Relaxed structures: P4/mmm MnAl(001) on Fm-3m NbN(100)

5 cells of MnAl(001) on 4 of NbN(100), with [2-10] along [011]; the film is strained by −0.2% and −0.2% in the plane and +0.2% along its normal. The learned potential PET-MAD placed the film on the substrate, for up to three pairs of terminations. DFT then relaxed up to 6 Å on each side of the interface, with the rest of the substrate held and the rest of the film rigid, and the same atoms of each slab alone.

The interface (20 Al, 20 Mn, 24 N and 24 Nb atoms), relaxed in r2SCAN+rVV10:
88
Lattice="6.2286 0 0 0 6.2286 0 0 0 40.32" pbc="T T F"
N 0.008 0.002 7.321
N 3.122 0.002 7.321
N 0.008 3.116 7.321
N 3.122 3.116 7.321
Nb 1.563 1.558 7.596
Nb 4.677 1.558 7.596
Nb 1.563 4.672 7.596
Nb 4.677 4.672 7.596
Nb 0.001 0.001 9.519
Nb 3.115 0.001 9.519
Nb 0.001 3.116 9.519
Nb 3.115 3.116 9.519
N 1.558 1.559 9.707
N 4.673 1.559 9.707
N 1.558 4.673 9.707
N 4.673 4.673 9.707
N 0 0 11.872
N 3.114 0 11.872
Nb 1.557 1.557 11.872
Nb 4.671 1.557 11.872
N 0 3.114 11.872
N 3.114 3.114 11.872
Nb 1.557 4.671 11.872
Nb 4.671 4.671 11.872
N 4.681 4.468 13.949
N 1.562 1.355 14.013
Nb 0.185 3.073 14.031
Nb 2.959 3.067 14.045
Nb 3.285 6.184 14.018
Nb 6.058 6.194 14.032
N 4.677 1.665 14.145
N 1.566 4.784 14.123
Nb 1.578 1.682 16.145
Nb 4.686 4.809 16.077
N 3.052 0.022 16.245
N 0.049 0.07 16.265
N 3.202 3.156 16.255
N 6.19 3.167 16.262
Nb 4.675 1.559 16.39
Nb 1.549 4.654 16.351
N 4.68 4.699 18.143
N 1.565 1.582 18.41
Nb 3.272 0.13 18.463
Nb 6.114 3.04 18.491
Nb 3.015 3.266 18.484
Nb 0.088 6.12 18.487
N 4.682 1.59 18.745
N 1.565 4.701 18.674
Mn 1.573 1.583 20.485
Mn 5.236 0.39 20.761
Mn 4.137 2.812 20.759
Mn 0.36 4.171 20.757
Mn 2.794 5.261 20.765
Al 3.399 0.971 22.493
Al 5.982 2.228 22.487
Al 2.203 3.426 22.491
Al 4.691 4.714 22.497
Al 0.948 6 22.498
Mn 5.308 0.36 24.276
Mn 1.575 1.603 24.312
Mn 4.07 2.843 24.273
Mn 0.334 4.089 24.277
Mn 2.822 5.337 24.279
Al 3.446 0.979 26.061
Al 5.937 2.224 26.061
Al 2.2 3.47 26.061
Al 4.691 4.716 26.061
Al 0.954 5.962 26.061
Mn 5.314 0.356 27.824
Mn 1.577 1.602 27.824
Mn 4.068 2.847 27.824
Mn 0.331 4.093 27.824
Mn 2.823 5.339 27.824
Al 3.446 0.979 29.588
Al 5.937 2.224 29.588
Al 2.2 3.47 29.588
Al 4.691 4.716 29.588
Al 0.954 5.962 29.588
Mn 5.314 0.356 31.351
Mn 1.577 1.602 31.351
Mn 4.068 2.847 31.351
Mn 0.331 4.093 31.351
Mn 2.823 5.339 31.351
Al 3.446 0.979 33.115
Al 5.937 2.224 33.115
Al 2.2 3.47 33.115
Al 4.691 4.716 33.115
Al 0.954 5.962 33.115

The slab of Fm-3m NbN(100) alone (24 N and 24 Nb atoms), relaxed in r2SCAN+rVV10:
48
Lattice="6.2286 0 0 0 6.2286 0 0 0 25.6" pbc="T T F"
N 0.008 0.002 7.156
N 3.122 0.002 7.156
N 0.008 3.116 7.156
N 3.122 3.116 7.156
Nb 1.563 1.558 7.432
Nb 4.677 1.558 7.432
Nb 1.563 4.672 7.432
Nb 4.677 4.672 7.432
Nb 0.001 0.001 9.354
Nb 3.115 0.001 9.354
Nb 0.001 3.116 9.354
Nb 3.115 3.116 9.354
N 1.558 1.559 9.542
N 4.673 1.559 9.542
N 1.558 4.673 9.542
N 4.673 4.673 9.542
N 0 0 11.707
N 3.114 0 11.707
Nb 1.557 1.557 11.707
Nb 4.671 1.557 11.707
N 0 3.114 11.707
N 3.114 3.114 11.707
Nb 1.557 4.671 11.707
Nb 4.671 4.671 11.707
Nb 3.304 0.014 13.83
Nb 6.091 0.027 13.84
Nb 0.19 3.128 13.83
Nb 2.977 3.141 13.84
N 1.589 1.43 13.936
N 4.688 1.724 13.936
N 4.703 4.544 13.936
N 1.574 4.838 13.936
N 3.275 0.021 16.064
N 0.161 3.135 16.064
N 2.989 3.11 16.067
N 6.103 6.224 16.067
Nb 1.565 1.422 16.155
Nb 4.699 1.707 16.152
Nb 4.68 4.536 16.155
Nb 1.584 4.822 16.152
Nb 0.034 0.016 18.137
Nb 3.128 0.008 18.138
Nb 0.014 3.122 18.138
Nb 3.148 3.13 18.137
N 1.583 1.579 18.46
N 4.691 1.558 18.459
N 1.577 4.672 18.459
N 4.697 4.693 18.46

The strained slab of P4/mmm MnAl(001) alone (20 Al and 20 Mn atoms), relaxed in r2SCAN+rVV10:
40
Lattice="6.2286 0 0 0 6.2286 0 0 0 25.6" pbc="T T F"
Mn 5.323 0.375 6.628
Mn 1.586 1.62 6.628
Mn 4.077 2.866 6.628
Mn 0.34 4.112 6.628
Mn 2.831 5.357 6.628
Al 3.454 0.997 8.391
Al 5.946 2.243 8.391
Al 2.208 3.489 8.391
Al 4.7 4.735 8.391
Al 0.963 5.98 8.391
Mn 5.323 0.375 10.155
Mn 1.586 1.62 10.155
Mn 4.077 2.866 10.155
Mn 0.34 4.112 10.155
Mn 2.831 5.357 10.155
Al 3.454 0.997 11.918
Al 5.946 2.243 11.918
Al 2.208 3.489 11.918
Al 4.7 4.735 11.918
Al 0.963 5.98 11.918
Mn 5.323 0.375 13.682
Mn 1.586 1.62 13.682
Mn 4.077 2.866 13.682
Mn 0.34 4.112 13.682
Mn 2.831 5.357 13.682
Al 3.454 0.997 15.445
Al 5.946 2.243 15.445
Al 2.208 3.489 15.445
Al 4.7 4.735 15.445
Al 0.963 5.98 15.445
Mn 5.323 0.375 17.209
Mn 1.586 1.62 17.209
Mn 4.077 2.866 17.209
Mn 0.34 4.112 17.209
Mn 2.831 5.357 17.209
Al 3.454 0.997 18.972
Al 5.946 2.243 18.972
Al 2.208 3.489 18.972
Al 4.7 4.735 18.972
Al 0.963 5.98 18.972
